Relaxed surfaces of Sc2TaHf2Si3 (Cmcm)

Miller indices refer to the conventional cell with roughly a = 13.3 Å, b = 7.7 Å, c = 5.5 Å. A slab's termination, or an adsorbate's site, needn't be the most stable one. Unless it was free, the lattice is the bulk crystal's, which may come from another functional.

A (001) slab (16 Hf, 16 Sc, 24 Si and 8 Ta atoms), relaxed in PBEsol:
64
Lattice="7.6822 0 0 -0.2961 13.4725 0 0 0 25.7766" pbc="T T F"
Sc -0.171 9.142 7.372
Sc 3.427 11.149 7.372
Si 6.665 6.796 8.689
Si 5.918 10.848 8.65
Si 2.66 13.391 8.724
Si 2.336 4.162 8.809
Si 6.108 2.689 8.866
Si 2.078 9.436 8.87
Hf 0.836 1.578 9.02
Hf 4.565 8.44 8.981
Hf 5.896 0.029 9.068
Ta 4.685 5.117 9.142
Hf 1.94 6.782 9.069
Ta 0.694 11.714 9.075
Sc 3.747 2.201 9.926
Sc -0.066 4.582 9.916
Sc 7.433 8.987 10.162
Sc 3.637 11.261 10.165
Si 4.698 0.031 11.547
Si 1.425 2.656 11.476
Si 5.295 4.044 11.498
Si 0.709 6.765 11.55
Ta 6.653 1.763 11.567
Hf 2.846 5.118 11.591
Hf 5.538 6.714 11.564
Ta 2.627 8.523 11.612
Si 5.091 9.36 11.56
Si 1.279 10.807 11.565
Hf 6.499 11.83 11.594
Hf 1.535 13.463 11.565
Sc 3.771 2.231 12.838
Sc -0.072 4.495 12.835
Sc 7.458 8.977 12.942
Sc 3.615 11.242 12.939
Hf 5.851 0.01 14.212
Hf 0.887 1.642 14.183
Si 6.108 2.666 14.211
Si 2.295 4.112 14.217
Ta 4.759 4.949 14.164
Si 6.677 6.708 14.227
Hf 1.848 6.759 14.213
Hf 4.54 8.354 14.186
Ta 0.733 11.709 14.209
Si 2.688 13.441 14.229
Si 2.091 9.428 14.279
Si 5.962 10.817 14.301
Sc 3.749 2.211 15.611
Sc -0.047 4.486 15.614
Sc 7.452 8.89 15.861
Sc 3.639 11.272 15.85
Ta 2.701 8.355 16.635
Ta 6.693 1.758 16.701
Hf 5.446 6.691 16.708
Hf 1.49 13.444 16.708
Hf 2.821 5.033 16.795
Hf 6.55 11.894 16.757
Si 5.308 4.037 16.907
Si 1.278 10.784 16.91
Si 5.051 9.31 16.967
Si 4.726 0.082 17.053
Si 1.468 2.625 17.126
Si 0.721 6.677 17.088
Sc 3.959 2.323 18.404
Sc 7.557 4.331 18.404

A (001) slab (8 Hf, 8 Sc, 12 Si and 4 Ta atoms), relaxed in PBEsol with the first 16 atoms held:
32
Lattice="7.6822 0 0 -3.693 6.7363 0 0 0 24.4296" pbc="T T F"
Si 2.975 0.021 10.194
Ta 1.048 1.769 10.194
Si -1.412 2.619 10.194
Si 2.418 4.084 10.194
Hf 4.863 5.112 10.194
Hf 2.145 6.721 10.194
Sc 3.905 2.237 11.541
Sc 0.084 4.5 11.541
Hf 1.845 0.015 12.888
Hf -0.874 1.625 12.888
Si 1.571 2.653 12.888
Si 5.401 4.118 12.888
Ta 2.941 4.967 12.888
Si 1.014 6.715 12.888
Sc 3.905 2.237 14.235
Sc 0.084 4.5 14.235
Si 5.369 4.184 7.434
Si 1.088 6.719 7.434
Si 1.596 2.694 7.501
Hf 1.835 0.059 7.673
Hf -0.831 1.637 7.673
Ta 2.987 5.044 7.794
Sc 3.948 2.242 8.623
Sc 0.068 4.54 8.623
Ta 0.999 1.687 15.359
Hf 4.857 5.121 15.431
Hf 2.156 6.72 15.431
Si 2.383 4.024 15.603
Si 3.033 0.009 15.736
Si -1.451 2.664 15.736
Sc 3.811 2.249 17.049
Sc 0.139 4.423 17.049

A (312) slab (20 Hf, 20 Sc, 30 Si and 10 Ta atoms), relaxed in PBEsol:
80
Lattice="9.3835 0 0 0.2424 13.4736 0 0 0 25.0321" pbc="T T F"
Si 8.028 13.421 7.604
Hf 3.466 1.326 7.771
Sc 9.291 2.14 7.802
Sc 9.401 11.14 7.795
Sc 4.641 4.34 7.912
Sc 4.722 8.889 7.856
Si 7.429 9.258 7.9
Si 7.352 3.929 8.037
Ta 3.405 11.706 7.988
Si 2.036 3.915 8.312
Hf 7.268 6.582 8.305
Si 2.131 9.322 8.317
Hf 2.18 6.61 8.564
Si 1.538 13.369 8.599
Hf 6.307 11.729 8.666
Ta 6.282 1.604 8.795
Si 4.768 6.63 9.505
Hf 9.446 8.328 9.743
Ta 9.397 4.868 9.761
Si 4.236 2.523 10.063
Si 4.392 10.642 10.137
Sc 1.496 2.085 10.247
Sc 1.638 11.167 10.244
Sc 6.289 8.757 10.308
Hf 4.176 13.321 10.337
Sc 6.176 4.444 10.375
Hf 8.657 13.372 10.359
Si 8.219 2.576 10.453
Si 8.292 10.719 10.453
Ta 3.231 8.363 10.813
Hf 3.148 4.929 10.902
Si 7.833 6.582 10.99
Si 1.757 13.366 11.875
Hf 6.267 1.534 11.994
Ta 6.334 11.567 11.96
Si 1.232 9.238 12.203
Si 1.103 3.932 12.251
Hf 0.949 6.591 12.406
Sc 3.106 2.101 12.504
Sc 7.826 4.309 12.533
Sc 7.887 8.887 12.499
Sc 3.223 11.094 12.528
Hf 5.381 6.605 12.626
Si 5.098 3.957 12.829
Si 5.227 9.263 12.781
Hf 9.446 11.662 13.038
Ta 9.379 1.628 13.072
Si 4.815 13.303 13.157
Si 7.88 6.613 14.042
Hf 3.182 8.266 14.13
Ta 3.098 4.833 14.219
Si 7.421 2.476 14.579
Si 7.495 10.619 14.579
Sc 9.424 4.438 14.724
Sc 9.537 8.752 14.657
Hf 2.396 13.348 14.695
Hf 7.298 13.297 14.673
Sc 4.691 2.028 14.788
Sc 4.833 11.111 14.785
Si 1.938 2.553 14.896
Si 2.094 10.672 14.969
Hf 6.268 4.867 15.289
Ta 6.316 8.327 15.271
Si 1.562 6.565 15.527
Ta 9.431 11.591 16.237
Hf 9.407 1.467 16.366
Si 5.034 13.3 16.433
Hf 4.15 6.586 16.468
Si 4.198 3.874 16.715
Hf 8.446 6.613 16.727
Si 4.294 9.28 16.72
Ta 2.925 1.49 17.044
Si 8.361 9.267 16.995
Si 8.284 3.937 17.132
Sc 1.689 8.855 17.12
Sc 6.312 2.055 17.237
Sc 1.608 4.307 17.176
Sc 6.423 11.055 17.23
Hf 2.863 11.869 17.261
Si 7.927 13.247 17.428

A (011) slab (20 Hf, 20 Sc, 30 Si and 10 Ta atoms), relaxed in PBEsol:
80
Lattice="9.5039 0 0 0 13.2201 0 0 0 25.1535" pbc="T T F"
Si 6.386 0 7.74
Hf 1.613 1.525 7.828
Sc 7.675 2.297 7.821
Sc 7.675 10.923 7.821
Hf 1.613 11.695 7.828
Si 5.627 4.079 7.933
Sc 2.906 4.483 7.941
Sc 2.906 8.737 7.941
Si 5.627 9.141 7.933
Si 0.305 4.017 8.334
Si 0.305 9.203 8.334
Ta 5.422 6.61 8.504
Si 9.053 0 8.636
Ta 0.543 6.61 8.721
Hf 4.582 1.607 8.769
Hf 4.582 11.613 8.769
Si 3.066 6.61 9.644
Hf 7.707 5.004 9.769
Hf 7.707 8.216 9.769
Si 2.514 2.586 10.115
Si 2.514 10.634 10.115
Sc 9.261 2.158 10.292
Sc 9.261 11.063 10.292
Ta 2.143 0 10.391
Ta 7.019 0 10.364
Sc 4.498 4.43 10.386
Sc 4.498 8.791 10.386
Si 6.57 2.56 10.524
Si 6.57 10.66 10.524
Hf 1.387 5 10.968
Hf 1.387 8.22 10.968
Si 6.024 6.61 11.093
Si 9.415 0 11.923
Hf 4.557 1.576 12.004
Hf 4.557 11.645 12.004
Si 8.807 4.032 12.283
Si 8.807 9.188 12.283
Ta 8.435 6.61 12.522
Sc 1.358 2.228 12.577
Sc 6.11 4.325 12.577
Ta 3.785 6.61 12.631
Sc 6.11 8.895 12.577
Sc 1.358 10.992 12.577
Si 3.413 4.032 12.871
Si 3.413 9.188 12.871
Hf 7.663 1.576 13.149
Hf 7.663 11.645 13.149
Si 2.804 0 13.23
Si 6.196 6.61 14.061
Hf 1.329 5 14.186
Hf 1.329 8.22 14.186
Si 5.65 2.56 14.63
Si 5.65 10.66 14.63
Ta 0.573 0 14.763
Ta 5.201 0 14.79
Sc 7.722 4.43 14.768
Sc 7.722 8.791 14.768
Sc 2.959 2.158 14.861
Sc 2.959 11.063 14.861
Si 0.202 2.586 15.039
Si 0.202 10.634 15.039
Hf 4.513 5.004 15.385
Hf 4.513 8.216 15.385
Si 9.154 6.61 15.51
Hf 7.638 1.607 16.385
Ta 2.173 6.61 16.433
Hf 7.638 11.613 16.385
Si 3.167 0 16.518
Ta 6.798 6.61 16.65
Si 2.411 4.017 16.82
Si 2.411 9.203 16.82
Si 6.593 4.079 17.221
Sc 9.313 4.483 17.212
Sc 9.313 8.737 17.212
Si 6.593 9.141 17.221
Hf 1.103 1.525 17.326
Sc 4.545 2.297 17.333
Sc 4.545 10.923 17.333
Hf 1.103 11.695 17.326
Si 5.834 0 17.413

A (111) slab (12 Hf, 12 Sc, 18 Si and 6 Ta atoms), relaxed in PBEsol:
48
Lattice="7.6822 0 0 3.693 8.6262 0 0 0 27.5491" pbc="T T F"
Hf 4.747 0.076 7.951
Sc 7.863 1.354 8.017
Si 9.329 3.949 8.394
Si 10.748 7.477 8.485
Sc 4.112 4.823 8.627
Hf 5.857 7.713 8.762
Si 5.369 2.466 8.943
Ta 2.891 1.943 9.506
Ta 8.701 6.287 9.647
Sc 7.605 3.219 10.18
Si 6.254 5.571 10.271
Si 0.975 0.673 10.643
Hf 5.935 0.551 10.672
Si 2.405 4.277 10.815
Sc 3.866 6.598 10.94
Hf 4.844 3.534 11.638
Hf 6.834 8.075 11.676
Si 9.274 7.168 12.313
Sc 7.872 4.864 12.369
Si 6.963 2.279 12.704
Hf 2.13 2.356 12.703
Si 5.421 5.963 13.104
Sc 3.959 8.325 13.094
Ta 5.014 0.938 13.786
Ta 2.964 5.37 13.763
Si 2.558 0.345 14.445
Sc 7.712 6.609 14.455
Hf 5.848 3.952 14.846
Si 8.698 4.029 14.845
Sc 7.788 1.444 15.18
Si 10.079 7.767 15.236
Hf 3.134 2.774 15.911
Hf 4.838 6.859 15.873
Sc 7.805 8.337 16.609
Si 5.573 2.032 16.734
Si 7.003 5.636 16.907
Hf 9.726 5.758 16.878
Si 1.724 0.737 17.279
Sc 8.056 3.089 17.369
Ta 6.96 0.022 17.902
Ta 5.087 4.365 18.043
Si 2.609 3.842 18.606
Hf 5.815 7.221 18.787
Sc 3.866 1.486 18.922
Si 8.606 7.457 19.065
Si 6.332 2.359 19.155
Sc 7.798 4.954 19.532
Hf 3.231 6.232 19.598
